Relaxed point defects in Sc3IrO6 (R-3)

Each is one defect in a periodic cell, named by the atoms that it adds and removes. Nearby atoms may have rearranged, and its site needn't be the most stable one. Unless it was free, the lattice is the bulk crystal's, which may come from another functional.

One Sc vacancy (Ir8O48Sc23, charge -3), loosely relaxed in r2SCAN:
79
Lattice="0 0 -10.3668 -8.8506 5.1099 -3.4556 8.8506 5.1099 -3.4556" pbc="T T T"
O 0.574 8.774 -15.925
Sc -1.392 8.534 -15.155
O 2.611 7.816 -14.513
O -5.215 4.224 -13.121
O 3.683 4.192 -13.123
O -1.039 8.738 -13.102
O 7.226 5.134 -12.693
O 0.588 3.686 -12.488
O -1.553 5.338 -12.491
Sc -3.641 5.614 -12.471
Sc 5.326 5.684 -12.494
O 0.937 6.322 -12.486
Sc 2.269 7.991 -12.485
Ir 4.434 2.563 -12.078
Ir 0.008 10.199 -12.023
Sc -1.354 3.408 -11.682
Sc -6.725 4.829 -11.696
Sc 2.19 4.786 -11.705
O 3.454 6.443 -11.722
O -5.381 6.459 -11.685
Sc -0.799 7.153 -11.692
O -2.902 7.451 -11.722
O 2.62 2.754 -11.079
O -3.408 4.021 -11.078
O 5.465 4.056 -11.045
O 0.816 8.497 -11.032
Ir 4.401 7.661 -10.375
O -1.032 3.887 -9.814
O 1.804 4.991 -9.707
O -0.814 6.776 -9.68
O -7.057 4.953 -9.647
O 1.06 1.167 -9.143
Sc 2.139 2.851 -9.025
Sc -2.935 4.209 -9.026
Sc 5.787 4.278 -9.033
O -3.84 6.221 -9.005
O 4.98 6.224 -9.009
Sc 0.799 8.168 -9.005
O 2.904 7.847 -8.943
Ir 0.026 5.163 -8.641
O -2.978 2.361 -8.302
O -5.018 3.992 -8.252
O 3.853 3.954 -8.299
O -0.972 8.991 -8.291
Sc -5.784 5.935 -8.227
Sc 3.025 5.894 -8.217
Sc -2.27 7.334 -8.234
O 0.989 3.71 -7.552
O 7.021 5.234 -7.571
O -1.775 5.308 -7.591
O 1.053 6.628 -7.562
Ir 4.424 2.555 -6.902
Ir 0.005 10.207 -6.939
O 3.373 6.146 -6.2
O -5.434 6.187 -6.203
O -2.629 7.465 -6.203
O -0.746 1.602 -6.057
Sc 0.74 3.013 -5.705
O 2.891 2.742 -5.551
O -3.48 3.782 -5.585
Sc -2.173 5.435 -5.588
Sc 6.657 5.449 -5.556
Sc 1.367 6.814 -5.553
O 5.353 3.775 -5.529
Ir 4.405 7.668 -5.203
Sc -2.239 2.214 -4.825
O -0.948 3.905 -4.837
Sc -5.226 4.589 -4.779
Sc 3.595 4.576 -4.763
O -7.289 4.909 -4.842
O 1.52 4.875 -4.787
O -0.591 6.543 -4.814
O 5.148 6.04 -4.173
O 1.081 1.463 -4.118
O -3.662 6.01 -4.135
Ir -0.014 5.107 -3.468
O -2.633 2.391 -2.776
Sc 1.379 1.725 -2.116
O -0.576 1.426 -1.378

One Sc vacancy (Ir8O48Sc23, charge -2, atomic moments summing to 0.9 μB), loosely relaxed in r2SCAN:
79
Lattice="0 0 -10.3668 -8.8506 5.1099 -3.4556 8.8506 5.1099 -3.4556" pbc="T T T"
O 0.576 8.788 -15.924
Sc -1.391 8.512 -15.137
O 2.61 7.818 -14.518
O -5.214 4.228 -13.117
O 3.676 4.19 -13.127
O -1.036 8.731 -13.1
O 7.234 5.123 -12.721
O 0.582 3.685 -12.491
O -1.548 5.338 -12.489
Sc -3.636 5.619 -12.47
Sc 5.306 5.682 -12.501
O 0.936 6.323 -12.487
Sc 2.267 7.989 -12.485
Ir 4.432 2.564 -12.079
Ir 0.008 10.198 -12.025
Sc -1.362 3.416 -11.684
Sc -6.7 4.81 -11.671
Sc 2.185 4.789 -11.709
O 3.453 6.442 -11.72
O -5.387 6.458 -11.684
Sc -0.796 7.152 -11.686
O -2.895 7.45 -11.71
O 2.617 2.75 -11.079
O -3.409 4.022 -11.072
O 5.477 4.057 -11.055
O 0.809 8.498 -11.03
Ir -0.001 0.011 -10.366
Ir 4.401 7.662 -10.374
O -1.03 3.889 -9.8
O 1.801 4.987 -9.7
O -0.783 6.769 -9.651
O -7.056 4.95 -9.644
O 1.053 1.157 -9.168
Sc 2.167 2.863 -9.035
Sc -2.956 4.206 -9.018
Sc 5.793 4.276 -9.034
O -3.836 6.227 -8.999
O 4.987 6.222 -9.017
Sc 0.82 8.172 -9.023
O 2.902 7.866 -8.943
Ir 0.019 5.137 -8.643
O -2.98 2.348 -8.306
O 3.854 3.957 -8.294
O -0.944 9.011 -8.254
O -5.022 3.994 -8.248
Sc -5.784 5.939 -8.224
Sc 3.046 5.907 -8.228
Sc -2.266 7.334 -8.226
O 0.943 3.683 -7.588
O 7.023 5.235 -7.574
O -1.775 5.302 -7.593
O 1.042 6.606 -7.587
Ir 4.425 2.555 -6.899
O -5.453 6.188 -6.192
O 3.373 6.155 -6.21
O -2.628 7.468 -6.202
O -0.743 1.598 -6.062
Sc 0.734 3.005 -5.7
O 2.883 2.746 -5.56
O -3.485 3.784 -5.583
Sc -2.173 5.431 -5.586
Sc 6.652 5.456 -5.571
Sc 1.37 6.814 -5.564
O 5.365 3.775 -5.532
Ir 4.407 7.669 -5.204
Sc -2.237 2.215 -4.83
O -0.947 3.905 -4.837
Sc -5.219 4.597 -4.772
Sc 3.593 4.576 -4.77
O -7.318 4.915 -4.802
O 1.515 4.88 -4.805
O -0.585 6.545 -4.819
O 5.145 6.038 -4.177
O 1.076 1.461 -4.122
O -3.66 6.017 -4.133
Ir -0.012 5.11 -3.472
O -2.629 2.39 -2.773
Sc 1.371 1.738 -2.131
O -0.581 1.432 -1.356

One Ir vacancy (Ir7O48Sc24, charge -3), relaxed in r2SCAN:
79
Lattice="0 0 -10.3668 -8.8506 5.1099 -3.4556 8.8506 5.1099 -3.4556" pbc="T T T"
O 0.579 8.783 -15.934
Sc -1.377 8.491 -15.137
O 2.599 7.783 -14.553
O -1.132 8.571 -13.195
O -5.16 4.212 -13.125
O 3.639 4.198 -13.127
O 7.316 5.329 -12.475
Sc -3.583 5.646 -12.496
Sc 5.219 5.634 -12.5
O 0.97 6.341 -12.522
Sc 2.223 8.103 -12.487
O 0.574 3.72 -12.421
O -1.505 5.345 -12.446
O -5.345 6.472 -11.771
Sc -1.364 3.409 -11.692
Sc -6.664 4.785 -11.682
Sc 2.172 4.832 -11.698
O 3.471 6.479 -11.744
Sc -0.725 7.238 -11.704
O -2.878 7.443 -11.673
O 2.624 2.749 -11.068
O -3.399 4.058 -11.067
O 5.44 4.078 -11.099
O 0.866 8.413 -10.994
O -1.068 3.651 -9.668
O -6.853 4.957 -9.741
O 1.812 4.973 -9.671
O -0.812 6.752 -9.64
O 5.003 6.213 -9.066
Sc 0.81 8.162 -9.052
O 0.955 1.225 -9.023
Sc 2.267 2.886 -9.045
Sc 5.903 4.248 -9.034
Sc -3.099 4.3 -9.04
O -3.876 6.249 -8.991
O 2.932 7.864 -8.963
Ir -0.001 5.112 -8.641
O -2.935 2.361 -8.319
O 3.874 3.976 -8.291
O -0.957 9 -8.259
Sc -0.813 2.062 -8.228
O -5.004 4.012 -8.216
Sc 3.096 5.924 -8.242
Sc -5.905 5.978 -8.248
Sc -2.269 7.339 -8.237
O 0.81 3.474 -7.642
O -1.814 5.252 -7.611
O 1.066 6.573 -7.613
O 6.85 5.269 -7.541
Ir -4.426 2.558 -6.912
Ir 4.424 2.558 -6.913
O -0.868 1.812 -6.287
O -5.442 6.147 -6.183
O 3.397 6.167 -6.214
O -2.626 7.476 -6.213
O 2.876 2.783 -5.609
Sc 0.722 2.988 -5.578
Sc -2.173 5.393 -5.585
Sc 6.662 5.441 -5.598
Sc 1.362 6.816 -5.59
O -3.474 3.747 -5.537
O 5.344 3.753 -5.511
O -0.576 6.505 -4.86
Sc -2.225 2.125 -4.795
O -0.971 3.885 -4.759
Sc -5.221 4.591 -4.781
Sc 3.581 4.579 -4.786
O -7.318 4.896 -4.806
O 1.503 4.88 -4.835
O -3.641 6.027 -4.155
O 5.158 6.013 -4.156
O 1.13 1.655 -4.085
Ir -0.001 5.113 -3.457
O -2.601 2.441 -2.729
Sc 1.376 1.735 -2.143
Ir -4.426 2.557 -1.73
Ir 4.424 2.557 -1.73
O -0.581 1.441 -1.348
Ir -0.001 0.002 -0.001

One interstitial O atom (Ir8O49Sc24, charge -2), relaxed in r2SCAN:
81
Lattice="0 0 -10.3668 -8.8506 5.1099 -3.4556 8.8506 5.1099 -3.4556" pbc="T T T"
Ir -4.321 7.719 -15.549
Sc -1.17 8.724 -15.146
O 2.491 7.902 -14.522
Ir -0.003 5.151 -13.785
O 3.684 4.213 -13.134
O -5.245 4.279 -13.134
O 7.161 5.306 -12.955
O -1.058 8.695 -12.95
Sc 5.227 5.626 -12.543
Sc 2.251 8.037 -12.469
O 0.58 3.723 -12.421
O -1.561 5.322 -12.445
Sc -3.706 5.611 -12.437
O 0.958 6.353 -12.435
Ir -4.523 2.621 -12.094
Sc -1.396 3.403 -11.677
Sc -6.966 4.849 -11.689
Sc 2.192 4.816 -11.692
O -5.467 6.439 -11.655
O 3.487 6.463 -11.694
O -2.937 7.429 -11.674
Sc -0.815 7.118 -11.643
O 2.734 2.805 -11.108
O 5.597 4.112 -11.066
O -3.424 4.046 -11.025
O 0.78 8.526 -10.991
Ir -4.458 7.645 -10.329
O -1.083 3.544 -9.677
O 1.806 4.925 -9.678
O -0.745 6.661 -9.631
O 1.013 1.371 -9.501
O -6.998 4.957 -9.493
Sc 2.26 2.882 -9.086
Sc -3.005 4.208 -8.98
Sc 5.835 4.254 -9.013
O -3.827 6.21 -8.99
O 5.022 6.216 -8.978
O 2.932 7.856 -8.966
Sc 0.832 8.114 -8.998
Ir -0.007 4.996 -8.637
O -0.969 8.956 -8.409
Sc -0.713 1.766 -8.234
O -2.842 2.268 -8.2
O -4.964 3.966 -8.215
O 3.854 3.971 -8.239
Sc 3.075 5.915 -8.236
Sc -5.753 5.958 -8.188
Sc -2.248 7.313 -8.222
O 0.002 0.003 -7.685
O 1.063 6.451 -7.652
O 0.761 3.32 -7.61
O -1.791 5.235 -7.569
O 6.993 5.282 -7.536
Ir -4.39 2.539 -6.873
O -5.396 6.248 -6.174
O 3.361 6.197 -6.221
O -2.524 7.516 -6.222
O -0.794 1.682 -6.04
O 0.677 8.661 -6.043
Sc 0.766 3.041 -5.558
Sc 1.364 6.824 -5.633
O 2.873 2.765 -5.521
O -3.463 3.805 -5.536
O 5.338 3.756 -5.512
Sc 6.61 5.445 -5.543
Sc -2.139 5.517 -5.525
Ir 0 0.002 -5.036
O -7.271 4.904 -4.959
O -0.952 3.94 -4.76
Sc -5.207 4.62 -4.767
Sc 3.585 4.603 -4.781
O 1.51 4.899 -4.786
Sc -2.281 2.261 -4.733
O -0.541 6.628 -4.745
O 5.055 6.078 -4.195
O 1.077 1.525 -4.08
O -3.636 6.054 -4.113
O -2.711 2.428 -2.72
Sc 1.407 1.775 -2.087
O -0.612 1.475 -1.499
Ir 0 0.002 -0.254

One interstitial Sc atom (Ir8O48Sc25, charge +3), loosely relaxed in r2SCAN:
81
Lattice="0 0 -10.3668 -8.8506 5.1099 -3.4556 8.8506 5.1099 -3.4556" pbc="T T T"
O 0.594 8.826 -15.757
Sc -1.648 8.257 -15.264
O 2.681 7.809 -14.506
O 3.636 4.21 -13.107
O -1.015 8.796 -13.15
Sc -3.533 5.677 -12.605
O 0.586 3.678 -12.494
O -1.505 5.355 -12.501
Sc 5.192 5.635 -12.467
O 0.938 6.34 -12.5
Sc 2.266 7.953 -12.481
O 7.344 5.293 -12.303
Sc -1.367 3.415 -11.772
Sc -6.323 4.664 -11.809
O -5.316 6.43 -11.774
Sc 2.152 4.783 -11.681
O 3.463 6.443 -11.72
Sc -0.787 7.156 -11.678
O -2.867 7.473 -11.737
O -3.409 4.075 -11.157
O 5.424 3.995 -11.052
O 2.609 2.719 -11.025
O 0.78 8.572 -11.014
Ir -0.001 0.003 -10.263
O -1.064 3.788 -9.786
O -7.108 4.949 -9.693
O -0.746 6.788 -9.677
O 1.827 4.972 -9.65
Sc -3.152 4.324 -9.15
Sc 2.284 2.91 -9.01
Sc 5.751 4.285 -9.027
O -3.884 6.241 -9.048
O 5.018 6.241 -9.044
O 2.892 7.878 -9.038
Sc 0.807 8.183 -8.973
O 0.908 1.221 -8.849
Ir 0.014 5.163 -8.658
O -2.914 2.405 -8.322
Sc -0.878 2.42 -8.347
O -5.038 4.006 -8.278
O 3.848 4.003 -8.265
Sc -2.272 7.328 -8.317
Sc -5.802 5.965 -8.221
Sc 3.066 5.97 -8.223
O -0.947 9.001 -8.159
O -1.824 5.226 -7.7
O 0.75 3.532 -7.592
O 7.029 5.257 -7.56
O 1.049 6.603 -7.569
Sc 0 0.005 -7.385
Ir -4.432 2.561 -6.937
Ir 4.432 2.56 -6.938
O -2.745 7.409 -6.331
O -0.73 1.597 -6.238
O -5.505 6.183 -6.22
O 3.386 6.155 -6.193
Sc -2.167 5.333 -5.692
O 2.894 2.754 -5.588
Sc 0.833 3.099 -5.569
O -3.461 3.739 -5.593
O 5.376 3.779 -5.586
Sc 1.376 6.789 -5.553
Sc 6.684 5.43 -5.519
Ir 4.463 7.628 -5.202
Ir -0.002 0.003 -4.961
Sc -5.21 4.591 -4.862
O -0.624 6.499 -4.862
Sc -2.263 2.217 -4.766
O -0.948 3.858 -4.82
Sc 3.636 4.582 -4.77
O 1.541 4.89 -4.808
O -7.322 4.9 -4.705
O -3.617 6.026 -4.244
O 1.038 1.504 -4.103
O 5.194 6.01 -4.116
Ir 0 5.103 -3.48
O -5.043 4.138 -2.876
O -2.598 2.365 -2.764
Sc 1.362 1.719 -2.063
Ir 4.375 2.543 -1.747
O -0.58 1.432 -1.251

One interstitial Sc atom (Ir8O48Sc25, charge +2, atomic moments summing to 0.9 μB), loosely relaxed in r2SCAN:
81
Lattice="0 0 -10.3668 -8.8506 5.1099 -3.4556 8.8506 5.1099 -3.4556" pbc="T T T"
Ir 0.002 10.212 -17.123
O 0.559 8.849 -15.663
Sc -1.577 8.275 -15.223
O 2.692 7.8 -14.536
O 3.641 4.192 -13.125
O -1.017 8.737 -13.111
Sc -3.544 5.672 -12.591
O 0.973 6.286 -12.564
O 0.579 3.667 -12.503
O -1.504 5.346 -12.534
Sc 5.218 5.609 -12.475
Sc 2.323 7.911 -12.488
O 7.363 5.297 -12.245
Sc -1.375 3.424 -11.785
Sc -6.385 4.682 -11.766
O -5.319 6.43 -11.764
Sc 2.158 4.765 -11.695
O 3.495 6.4 -11.716
Sc -0.737 7.107 -11.678
O -2.858 7.454 -11.714
Ir 0.056 10.119 -11.653
O -3.413 4.082 -11.159
O 2.582 2.698 -11.032
O 5.44 3.968 -11.049
O 0.94 8.27 -10.998
O -1.074 3.862 -9.813
O -7.071 4.921 -9.658
O 1.832 4.987 -9.67
O -0.82 6.82 -9.66
Sc -3.144 4.355 -9.152
O 5.031 6.22 -9.065
Sc 2.288 2.899 -9.016
Sc 5.775 4.259 -9.018
O -3.909 6.266 -9.019
O 2.934 7.876 -9.012
Sc 0.81 8.163 -8.975
O 0.918 1.187 -8.781
Ir 0.014 5.205 -8.677
O -2.946 2.413 -8.418
Sc -0.881 2.391 -8.439
O -5.022 4.015 -8.264
O 3.859 3.991 -8.287
Sc -2.289 7.362 -8.289
Sc -5.828 5.974 -8.221
Sc 3.08 5.962 -8.237
O -0.948 9.017 -8.136
O 0.787 3.567 -7.678
O -1.823 5.266 -7.701
O 7.024 5.301 -7.557
O 1.069 6.619 -7.568
Sc -0.047 0.097 -7.167
Ir -4.417 2.553 -6.953
Ir 4.427 2.563 -6.936
O -0.859 1.835 -6.461
O -2.731 7.442 -6.288
O -5.54 6.175 -6.216
O 3.401 6.153 -6.204
Sc 0.782 3.115 -5.65
Sc -2.184 5.352 -5.697
O 2.865 2.756 -5.609
O -3.477 3.757 -5.611
O 5.371 3.795 -5.595
Sc 1.383 6.809 -5.555
Sc 6.687 5.453 -5.521
Ir 4.474 7.63 -5.216
O 1.531 4.892 -4.856
O -0.609 6.485 -4.887
Sc -2.248 2.224 -4.828
O -0.965 3.876 -4.849
Sc -5.223 4.591 -4.838
Sc 3.622 4.578 -4.787
O -7.338 4.889 -4.69
O -3.633 6.017 -4.231
O 0.98 1.58 -4.115
O 5.196 6.005 -4.124
Ir 0.004 5.081 -3.512
O -2.582 2.379 -2.788
O -5.085 4.147 -2.848
Sc 1.334 1.707 -2.07
Ir 4.364 2.532 -1.739
O -0.59 1.437 -1.199

One interstitial Ir atom (Ir9O48Sc24, charge +3), loosely relaxed in r2SCAN:
81
Lattice="0 0 -10.3668 -8.8506 5.1099 -3.4556 8.8506 5.1099 -3.4556" pbc="T T T"
O 0.579 8.861 -15.873
Sc -1.61 8.283 -15.203
O 2.631 7.824 -14.498
O 3.646 4.209 -13.099
O -0.957 8.893 -13.118
Sc -3.548 5.676 -12.582
O 0.587 3.687 -12.472
O -1.511 5.344 -12.498
Sc 5.182 5.636 -12.466
O 0.926 6.317 -12.509
Sc 2.238 7.935 -12.47
O 7.38 5.287 -12.42
Sc -1.373 3.412 -11.755
O -2.846 7.49 -11.765
Sc -6.37 4.687 -11.743
Sc 2.153 4.774 -11.671
O -5.336 6.442 -11.747
O 3.456 6.441 -11.713
Sc -0.78 7.139 -11.652
O -3.417 4.083 -11.135
O 2.63 2.72 -11.021
O 5.459 4.031 -11.044
O 0.793 8.503 -11.003
Ir -4.398 7.677 -10.391
O -1.063 3.734 -9.758
O -7.22 4.953 -9.662
O -0.755 6.73 -9.673
O 1.823 4.963 -9.642
Sc -3.144 4.31 -9.127
O 5.005 6.262 -9.053
O 0.885 1.191 -8.964
Sc 2.29 2.918 -9.01
Sc 5.75 4.316 -9.017
O -3.871 6.241 -9.047
O 2.9 7.872 -9.016
Sc 0.813 8.164 -8.992
Ir 0.009 5.126 -8.643
O -2.911 2.381 -8.293
Sc -0.872 2.374 -8.284
O -5.064 4.014 -8.306
O 3.848 4.01 -8.257
Sc -2.267 7.325 -8.301
O -0.953 8.991 -8.264
Sc -5.79 5.979 -8.196
Sc 3.057 5.972 -8.213
O -1.827 5.216 -7.68
O 0.764 3.483 -7.583
O 1.04 6.585 -7.566
Ir -0.003 0.005 -7.532
O 6.962 5.281 -7.548
Ir -4.448 2.575 -6.935
O -2.7 7.434 -6.305
O -0.677 1.496 -6.206
O -5.45 6.202 -6.215
O 3.382 6.165 -6.185
Sc -2.16 5.344 -5.671
O 2.922 2.757 -5.596
Sc 0.864 3.085 -5.557
O -3.468 3.749 -5.59
O 5.367 3.776 -5.562
Sc 1.38 6.78 -5.555
Sc 6.665 5.435 -5.536
Ir 4.434 7.651 -5.187
Ir -0.002 0.003 -4.861
O -0.942 3.83 -4.85
Sc -5.21 4.596 -4.843
Sc 3.644 4.59 -4.759
O -7.31 4.9 -4.811
O 1.547 4.887 -4.8
O -0.604 6.511 -4.837
Sc -2.281 2.219 -4.74
O -3.606 6.028 -4.223
O 1.092 1.55 -4.092
O 5.184 6.028 -4.11
Ir -0.005 5.084 -3.478
O -2.644 2.402 -2.76
O -5.091 4.166 -2.847
Sc 1.377 1.734 -2.081
Ir 4.409 2.556 -1.731
O -0.585 1.442 -1.357
Ir 0 0.002 -0.042

One interstitial Ir atom (Ir9O48Sc24, charge +2, atomic moments summing to 1 μB), loosely relaxed in r2SCAN:
81
Lattice="0 0 -10.3668 -8.8506 5.1099 -3.4556 8.8506 5.1099 -3.4556" pbc="T T T"
O 0.456 8.873 -15.849
Ir 4.383 7.686 -15.562
Sc -1.696 8.295 -15.267
O 2.577 7.861 -14.509
O -5.201 4.237 -13.13
O 3.642 4.191 -13.114
O -1.01 8.86 -13.127
O 7.088 5.017 -12.872
O 0.599 3.696 -12.476
O -1.532 5.339 -12.502
Sc 5.198 5.634 -12.522
Sc -3.612 5.66 -12.53
O 0.945 6.345 -12.51
Sc 2.303 7.986 -12.452
Ir 4.405 2.546 -12.085
Sc -1.369 3.405 -11.774
Sc 2.171 4.805 -11.687
O -5.399 6.476 -11.729
O 3.471 6.455 -11.697
Sc -0.785 7.136 -11.693
O -2.869 7.477 -11.749
Sc -6.561 4.772 -11.614
O -3.401 4.061 -11.128
O 2.633 2.739 -11.013
O 5.409 4.041 -11.015
Ir 8.62 5.153 -11.011
O 0.803 8.541 -11.032
O -1.032 3.747 -9.785
O 1.848 4.997 -9.658
O -0.723 6.711 -9.711
O -6.884 4.951 -9.496
Sc -3.104 4.28 -9.133
O -3.814 6.22 -9.079
O 0.726 1.234 -8.971
Sc 2.279 2.945 -9.013
Sc 5.775 4.304 -9.01
O 5.028 6.227 -8.959
O 2.938 7.873 -9.017
Sc 0.855 8.172 -9.017
Ir 0.041 5.135 -8.659
Ir -8.74 5.114 -8.453
O -2.858 2.337 -8.296
Sc -2.234 7.31 -8.316
O -0.92 8.966 -8.349
Sc -0.828 2.483 -8.209
O -4.934 3.975 -8.209
O 3.838 4.006 -8.241
Sc -5.685 5.972 -8.163
Sc 3.069 5.975 -8.201
O -1.781 5.16 -7.673
O 7.11 5.274 -7.574
O 1.035 6.61 -7.581
O 0.834 3.546 -7.534
Ir -0.041 10.192 -7.001
Ir -4.376 2.528 -6.896
Ir 4.443 2.568 -6.925
O -2.76 7.317 -6.343
O -0.71 1.571 -6.196
O -5.441 6.178 -6.161
O 3.343 6.191 -6.186
Sc -2.166 5.325 -5.656
O 5.385 3.767 -5.561
O 2.945 2.765 -5.547
Sc 0.894 3.083 -5.518
O -3.455 3.731 -5.533
Sc 6.66 5.428 -5.539
Sc 1.343 6.824 -5.549
O -0.628 6.503 -4.854
O -0.92 3.828 -4.819
Sc -5.205 4.588 -4.768
Sc 3.639 4.611 -4.77
O -7.273 4.908 -4.797
O 1.543 4.913 -4.794
Sc -2.253 2.208 -4.721
O -3.614 6.021 -4.183
O 5.123 6.056 -4.175
O 1.118 1.509 -4.095
Ir -0.006 5.103 -3.473
O -2.672 2.377 -2.751
Sc 1.4 1.73 -2.073
O -0.572 1.423 -1.422

O in place of one Sc atom (Ir8O49Sc23, charge -1, atomic moments summing to 1.9 μB), loosely relaxed in r2SCAN:
80
Lattice="0 0 -10.3668 -8.8506 5.1099 -3.4556 8.8506 5.1099 -3.4556" pbc="T T T"
O 0.573 8.798 -15.898
Ir -4.442 7.645 -15.523
Sc -1.377 8.483 -15.104
O 2.631 7.807 -14.512
O 3.641 4.136 -13.161
O -5.199 4.215 -13.094
O -1.019 8.727 -13.078
O 7.214 5.112 -12.7
O 0.587 3.656 -12.555
Sc 5.225 5.468 -12.567
O -1.549 5.353 -12.541
Sc -3.629 5.607 -12.456
O 0.94 6.31 -12.503
Sc 2.311 7.958 -12.479
Ir 0.034 10.161 -12.005
Sc -1.364 3.433 -11.744
Sc 2.153 4.757 -11.724
O -5.389 6.446 -11.678
O 3.483 6.371 -11.733
Sc -0.786 7.136 -11.682
O -2.88 7.433 -11.688
Sc -6.681 4.793 -11.646
O 2.589 2.725 -11.069
O -3.372 3.995 -11.065
O 5.479 3.994 -11.025
O 0.85 8.486 -11.028
Ir -4.419 7.65 -10.351
Ir 4.355 7.63 -10.357
Ir -0.022 0.04 -10.314
O -0.943 4.097 -9.938
O 1.821 4.989 -9.713
O -7.045 4.916 -9.622
O -0.75 6.827 -9.631
O 1.04 1.148 -9.131
Sc 2.18 2.861 -9.038
Sc -2.861 4.228 -8.983
Sc 5.787 4.252 -9.009
O -3.803 6.228 -8.986
O 4.982 6.202 -9.01
Sc 0.826 8.194 -9.015
O 2.894 7.884 -8.922
Ir 0.052 5.186 -8.66
O -3.106 2.214 -8.299
O 3.843 3.944 -8.28
O -4.978 3.975 -8.249
Sc -5.753 5.916 -8.219
Sc 3.053 5.908 -8.227
Sc -2.265 7.382 -8.206
O -0.933 9.052 -8.221
O -1.837 2.814 -7.912
O 0.924 3.724 -7.611
O 7.044 5.22 -7.583
O -1.701 5.438 -7.589
O 1.044 6.62 -7.577
O -5.472 6.168 -6.183
O 3.369 6.158 -6.216
O -2.655 7.487 -6.181
O -0.677 1.521 -6.006
Sc 0.747 3.001 -5.723
O 2.874 2.72 -5.575
O -3.52 3.783 -5.594
O 5.371 3.789 -5.56
Sc -2.179 5.428 -5.603
Sc 6.65 5.475 -5.589
Sc 1.375 6.818 -5.555
Ir 4.423 7.656 -5.202
Sc -2.239 2.217 -4.872
O -0.946 3.895 -4.875
Sc 3.579 4.56 -4.82
O 1.513 4.868 -4.84
O -0.589 6.543 -4.83
Sc -5.222 4.606 -4.741
O -7.34 4.923 -4.734
O 5.133 6 -4.183
O 1.096 1.407 -4.121
O -3.663 6.014 -4.125
Ir -0.008 5.101 -3.505
O -2.628 2.382 -2.816
Sc 1.36 1.722 -2.139
O -0.597 1.45 -1.317

O in place of one Sc atom (Ir8O49Sc23, charge -3), loosely relaxed in r2SCAN:
80
Lattice="0 0 -10.3668 -8.8506 5.1099 -3.4556 8.8506 5.1099 -3.4556" pbc="T T T"
O 0.578 8.755 -15.947
Ir -4.428 7.659 -15.544
Sc -1.392 8.515 -15.173
O 2.601 7.792 -14.517
O 3.657 4.159 -13.154
O -5.214 4.215 -13.122
O -1.018 8.668 -13.113
O 7.212 5.117 -12.712
O 0.56 3.663 -12.503
O -1.575 5.315 -12.508
Sc -3.648 5.611 -12.466
Sc 5.296 5.641 -12.518
O 0.931 6.3 -12.514
Sc 2.26 7.967 -12.484
Ir 0.004 10.14 -12.003
Sc -1.38 3.397 -11.713
Sc -6.73 4.803 -11.703
Sc 2.164 4.759 -11.741
O -5.396 6.442 -11.697
O 3.423 6.397 -11.697
Sc -0.78 7.1 -11.669
O -2.858 7.423 -11.67
O 2.615 2.751 -11.075
O -3.424 4.011 -11.065
O 5.481 4.03 -11.068
O 0.807 8.432 -11.012
Ir 4.367 7.629 -10.362
Ir -4.438 7.651 -10.381
O -1.068 4.028 -9.866
O 1.681 4.974 -9.754
O -7.078 4.91 -9.66
O -0.697 6.643 -9.603
O 1.072 1.153 -9.172
Sc 5.842 4.256 -9.059
Sc 2.144 2.842 -9.045
Sc -2.981 4.196 -9.004
O -3.866 6.223 -8.998
O 4.984 6.186 -9.019
Sc 0.818 8.172 -8.994
O 2.898 7.799 -8.886
Ir 0.042 4.999 -8.511
O -3.07 2.333 -8.353
O 3.934 3.882 -8.429
O -0.989 8.98 -8.32
O -5.057 3.985 -8.223
Sc 3.015 5.789 -8.204
Sc -5.84 5.937 -8.237
Sc -2.275 7.337 -8.242
O -0.392 3.256 -7.653
O 7.02 5.203 -7.553
O -1.784 5.358 -7.598
O 0.938 6.618 -7.59
O 1.635 4.249 -7.465
Ir -0.006 10.191 -6.954
O -5.454 6.182 -6.208
O 3.36 6.158 -6.211
O -2.646 7.453 -6.222
O -0.762 1.503 -6.02
Sc 0.649 3.07 -5.926
O 2.834 2.712 -5.615
O -3.493 3.767 -5.603
Sc -2.192 5.417 -5.578
Sc 6.635 5.437 -5.557
Sc 1.363 6.792 -5.563
O 5.331 3.76 -5.548
Ir 4.394 7.656 -5.205
Sc -2.244 2.189 -4.839
O -0.969 3.889 -4.843
Sc 3.547 4.536 -4.802
Sc -5.231 4.569 -4.783
O -7.287 4.906 -4.843
O 1.494 4.869 -4.788
O -0.598 6.523 -4.836
O 5.111 6.013 -4.189
O 1.052 1.417 -4.116
O -3.669 6.004 -4.135
Ir -0.035 5.088 -3.483
O -2.646 2.381 -2.785
Sc 1.358 1.709 -2.142
O -0.599 1.423 -1.365
